Relaxed structures from a DFT study of TiCl4 adsorbed on Ge(100)-(2×1), with one OH and one H on each dimer, and every OH on the same side of the row

They can include metastable forms and reference structures, such as a clean host or a free molecule. Learned potentials proposed many of the starting structures, and made any amorphous part.

A slab (Cl4Ge56H24O4Ti), relaxed in r2SCAN+rVV10 with the first 32 atoms held:
89
Lattice="11.3135 0 0 0 11.3135 0 0 0 32" pbc="T T F"
H 3.679 0.85 5.012
H 9.329 0.845 5
H 4.81 1.982 5.005
H 10.466 1.981 5.005
H 0.845 3.673 5
H 6.507 3.678 5.011
H 1.98 4.81 5.005
H 7.639 4.811 5.005
H 3.673 6.502 5
H 9.335 6.507 5.012
H 4.809 7.638 5.005
H 10.467 7.639 5.005
H 0.85 9.335 5.012
H 6.502 9.33 5
H 1.982 10.467 5.005
H 7.637 10.466 5.005
Ge 2.828 0 5.94
Ge 8.485 0 5.94
Ge 0 2.828 5.94
Ge 5.657 2.828 5.94
Ge 2.828 5.657 5.94
Ge 8.485 5.657 5.94
Ge 0 8.485 5.94
Ge 5.657 8.485 5.94
Ge 1.414 1.414 7.354
Ge 7.071 1.414 7.354
Ge 4.243 4.243 7.354
Ge 9.899 4.243 7.354
Ge 1.414 7.071 7.354
Ge 7.071 7.071 7.354
Ge 4.243 9.899 7.354
Ge 9.899 9.899 7.354
Ge 11.287 0.021 8.76
Ge 8.493 2.805 8.759
Ge 2.809 2.854 8.761
Ge 0.026 5.65 8.762
Ge 5.631 5.675 8.762
Ge 2.841 8.453 8.757
Ge 8.467 8.509 8.763
Ge 5.688 11.301 8.758
Ge 4.269 1.437 10.086
Ge 7.058 4.234 10.096
Ge 9.915 7.092 10.101
Ge 1.396 9.879 10.082
Ge 9.884 1.411 10.246
Ge 1.424 4.259 10.25
Ge 4.223 7.053 10.252
Ge 7.077 9.907 10.251
Ge 8.517 5.63 11.42
Ge 2.875 11.27 11.382
Ge 5.636 2.859 11.516
Ge 11.299 8.512 11.518
Ge 8.479 0.009 11.733
Ge 11.3 2.847 11.667
Ge 5.649 8.474 11.666
Ge 2.816 5.659 11.757
Ge 1.5 1.315 12.843
Ge 7.154 6.984 12.903
Ge 6.992 1.499 13.035
Ge 9.831 4.313 13.012
Ge 4.175 9.947 12.982
Ge 4.305 4.205 13.13
Ge 1.315 7.147 13.058
Ge 9.944 9.857 13.103
Ge 3.348 2.187 14.167
Ge 0.616 10.833 14.214
Ge 5.155 0.458 14.27
Ge 7.99 3.341 14.294
Ge 6.278 5.175 14.277
Ge 10.752 6.18 14.297
Ge 8.953 7.928 14.254
Ge 2.332 9.001 14.283
H 5.459 0.074 15.72
H 8.386 2.99 15.735
H 2.712 8.697 15.739
O 0.532 0.432 15.795
H 11.052 5.806 15.751
O 2.591 2.386 15.867
O 6.168 6.002 15.871
O 8.38 8.335 15.897
H 1.823 1.78 15.986
Cl 2.644 5.405 16.002
H 7.689 7.706 16.158
H 5.888 5.401 16.575
H 0.229 11.235 16.553
Cl 5.212 2.988 16.936
Ti 3.106 3.721 17.371
Cl 1.418 2.746 18.443
Cl 3.763 4.95 19.097

A slab (Cl4Ge56H24O4Ti), relaxed in r2SCAN+rVV10 with the first 32 atoms held:
89
Lattice="11.3135 0 0 0 11.3135 0 0 0 32" pbc="T T F"
H 3.679 0.85 5.012
H 9.329 0.845 5
H 4.81 1.982 5.005
H 10.466 1.981 5.005
H 0.845 3.673 5
H 6.507 3.678 5.011
H 1.98 4.81 5.005
H 7.639 4.811 5.005
H 3.673 6.502 5
H 9.335 6.507 5.012
H 4.809 7.638 5.005
H 10.467 7.639 5.005
H 0.85 9.335 5.012
H 6.502 9.33 5
H 1.982 10.467 5.005
H 7.637 10.466 5.005
Ge 2.828 0 5.94
Ge 8.485 0 5.94
Ge 0 2.828 5.94
Ge 5.657 2.828 5.94
Ge 2.828 5.657 5.94
Ge 8.485 5.657 5.94
Ge 0 8.485 5.94
Ge 5.657 8.485 5.94
Ge 1.414 1.414 7.354
Ge 7.071 1.414 7.354
Ge 4.243 4.243 7.354
Ge 9.899 4.243 7.354
Ge 1.414 7.071 7.354
Ge 7.071 7.071 7.354
Ge 4.243 9.899 7.354
Ge 9.899 9.899 7.354
Ge 11.296 0.023 8.762
Ge 2.803 2.849 8.76
Ge 8.517 2.816 8.758
Ge 0.009 5.632 8.759
Ge 5.638 5.682 8.762
Ge 2.855 8.478 8.762
Ge 8.46 8.502 8.762
Ge 5.67 11.28 8.757
Ge 4.225 1.393 10.082
Ge 7.098 4.265 10.088
Ge 9.887 7.061 10.096
Ge 1.431 9.92 10.101
Ge 1.4 4.238 10.246
Ge 9.907 1.421 10.251
Ge 4.253 7.086 10.251
Ge 7.052 9.88 10.252
Ge 5.703 2.784 11.383
Ge 0.033 8.457 11.419
Ge 2.815 0.026 11.518
Ge 8.466 5.687 11.517
Ge 11.31 2.836 11.734
Ge 2.816 5.674 11.668
Ge 8.479 11.301 11.665
Ge 5.645 8.486 11.757
Ge 4.329 4.141 12.847
Ge 9.983 9.812 12.901
Ge 7.005 1.46 12.98
Ge 9.822 4.327 13.034
Ge 1.348 7.141 13.012
Ge 1.461 1.37 13.106
Ge 7.134 7.032 13.131
Ge 4.144 9.973 13.058
Ge 3.448 2.344 14.218
Ge 6.18 5.012 14.168
Ge 5.164 0.512 14.283
Ge 7.986 3.283 14.268
Ge 10.82 6.169 14.294
Ge 9.108 8.004 14.276
Ge 2.268 9.007 14.296
Ge 0.468 10.754 14.255
H 5.546 0.207 15.737
H 8.29 2.897 15.718
H 11.217 5.817 15.734
O 3.372 3.25 15.803
H 2.568 8.633 15.751
O 5.436 5.204 15.873
O 9 8.835 15.869
O 11.204 11.157 15.897
H 4.672 4.593 15.997
Cl 5.468 8.21 16.018
H 10.512 10.528 16.154
H 3.081 2.732 16.562
H 8.72 8.237 16.576
Cl 8.071 5.804 16.924
Ti 5.971 6.529 17.381
Cl 4.339 5.508 18.494
Cl 6.64 7.78 19.087

A slab (Cl4Ge56H24O4Ti), relaxed in r2SCAN+rVV10 with the first 32 atoms held:
89
Lattice="11.3135 0 0 0 11.3135 0 0 0 32" pbc="T T F"
H 3.679 0.85 5.012
H 9.329 0.845 5
H 4.81 1.982 5.005
H 10.466 1.981 5.005
H 0.845 3.673 5
H 6.507 3.678 5.011
H 1.98 4.81 5.005
H 7.639 4.811 5.005
H 3.673 6.502 5
H 9.335 6.507 5.012
H 4.809 7.638 5.005
H 10.467 7.639 5.005
H 0.85 9.335 5.012
H 6.502 9.33 5
H 1.982 10.467 5.005
H 7.637 10.466 5.005
Ge 2.828 0 5.94
Ge 8.485 0 5.94
Ge 0 2.828 5.94
Ge 5.657 2.828 5.94
Ge 2.828 5.657 5.94
Ge 8.485 5.657 5.94
Ge 0 8.485 5.94
Ge 5.657 8.485 5.94
Ge 1.414 1.414 7.354
Ge 7.071 1.414 7.354
Ge 4.243 4.243 7.354
Ge 9.899 4.243 7.354
Ge 1.414 7.071 7.354
Ge 7.071 7.071 7.354
Ge 4.243 9.899 7.354
Ge 9.899 9.899 7.354
Ge 11.296 0.024 8.758
Ge 2.807 2.849 8.758
Ge 8.515 2.816 8.761
Ge 0.009 5.634 8.764
Ge 5.638 5.679 8.761
Ge 2.853 8.475 8.763
Ge 8.461 8.502 8.758
Ge 5.672 11.281 8.758
Ge 4.23 1.398 10.084
Ge 7.087 4.258 10.094
Ge 9.882 7.065 10.1
Ge 1.424 9.918 10.096
Ge 9.915 1.423 10.249
Ge 1.417 4.245 10.245
Ge 4.244 7.071 10.249
Ge 7.058 9.879 10.249
Ge 5.684 2.796 11.409
Ge 0.025 8.465 11.424
Ge 2.815 0.025 11.502
Ge 8.461 5.679 11.514
Ge 0.018 2.84 11.722
Ge 2.817 5.671 11.695
Ge 5.644 8.472 11.736
Ge 8.492 11.298 11.662
Ge 4.33 4.154 12.918
Ge 9.99 9.823 12.921
Ge 7.021 1.456 12.966
Ge 9.853 4.336 13.014
Ge 1.343 7.16 13.021
Ge 4.148 9.962 13.022
Ge 1.475 1.369 13.099
Ge 7.118 7.02 13.128
Ge 3.478 2.292 14.224
Ge 8.03 3.279 14.231
Ge 6.209 4.984 14.213
Ge 5.194 0.475 14.252
Ge 10.814 6.181 14.297
Ge 9.083 7.997 14.254
Ge 2.292 9.017 14.302
Ge 0.493 10.765 14.262
Cl 2.944 5.696 15.381
H 5.545 0.168 15.715
H 8.324 2.939 15.702
H 11.158 5.824 15.747
H 2.652 8.676 15.75
O 8.876 8.78 15.867
O 11.259 11.22 15.901
O 3.398 2.861 15.987
O 5.693 4.967 16.002
H 10.585 10.601 16.212
H 6.386 4.557 16.54
H 3.52 2.118 16.594
H 8.552 8.185 16.551
Ti 3.875 4.662 17.211
Cl 5.266 3.174 18.263
Cl 2.005 4.219 18.308
Cl 4.425 6.498 18.323

A slab (Cl4Ge56H24O4Ti), relaxed in r2SCAN+rVV10 with the first 32 atoms held:
89
Lattice="11.3135 0 0 0 11.3135 0 0 0 32" pbc="T T F"
H 3.679 0.85 5.012
H 9.329 0.845 5
H 4.81 1.982 5.005
H 10.466 1.981 5.005
H 0.845 3.673 5
H 6.507 3.678 5.011
H 1.98 4.81 5.005
H 7.639 4.811 5.005
H 3.673 6.502 5
H 9.335 6.507 5.012
H 4.809 7.638 5.005
H 10.467 7.639 5.005
H 0.85 9.335 5.012
H 6.502 9.33 5
H 1.982 10.467 5.005
H 7.637 10.466 5.005
Ge 2.828 0 5.94
Ge 8.485 0 5.94
Ge 0 2.828 5.94
Ge 5.657 2.828 5.94
Ge 2.828 5.657 5.94
Ge 8.485 5.657 5.94
Ge 0 8.485 5.94
Ge 5.657 8.485 5.94
Ge 1.414 1.414 7.354
Ge 7.071 1.414 7.354
Ge 4.243 4.243 7.354
Ge 9.899 4.243 7.354
Ge 1.414 7.071 7.354
Ge 7.071 7.071 7.354
Ge 4.243 9.899 7.354
Ge 9.899 9.899 7.354
Ge 11.293 0.019 8.762
Ge 8.503 2.811 8.761
Ge 2.81 2.852 8.752
Ge 0.017 5.642 8.762
Ge 5.636 5.679 8.766
Ge 2.848 8.465 8.763
Ge 8.462 8.503 8.756
Ge 5.681 11.286 8.757
Ge 4.245 1.413 10.075
Ge 7.075 4.25 10.102
Ge 9.895 7.08 10.097
Ge 1.413 9.896 10.097
Ge 9.892 1.41 10.246
Ge 1.43 4.255 10.238
Ge 7.061 9.877 10.249
Ge 4.243 7.074 10.26
Ge 2.853 11.304 11.446
Ge 5.66 2.816 11.45
Ge 8.488 5.666 11.48
Ge 0.002 8.48 11.47
Ge 0.011 2.843 11.667
Ge 2.825 5.672 11.721
Ge 5.646 8.481 11.739
Ge 8.475 11.287 11.688
Ge 1.483 1.349 12.948
Ge 6.985 1.443 12.983
Ge 4.314 4.163 13.005
Ge 9.873 4.327 12.99
Ge 1.334 7.148 13.035
Ge 9.953 9.821 13.009
Ge 4.159 9.976 13.038
Ge 7.145 7.005 13.063
Ge 3.355 2.282 14.22
Ge 8.063 3.248 14.199
Ge 6.293 4.993 14.19
Ge 0.529 10.818 14.209
Ge 5.142 0.51 14.305
Ge 10.812 6.163 14.312
Ge 9.037 7.949 14.301
Ge 2.272 9.033 14.262
H 8.374 2.93 15.665
H 11.187 5.774 15.747
H 2.547 8.739 15.73
O 0.225 0.189 15.845
H 5.513 0.173 15.753
O 2.862 2.93 15.852
O 8.674 8.521 15.955
H 2.936 4.568 16.101
O 3.043 5.558 16.177
H 2.196 2.382 16.284
H 7.809 8.222 16.268
Cl 6.06 5.032 16.415
Cl 5.231 8.174 16.409
H 11.114 10.871 16.436
Ti 3.92 6.548 17.33
Cl 2.323 7.821 18.197
Cl 4.53 5.484 19.161
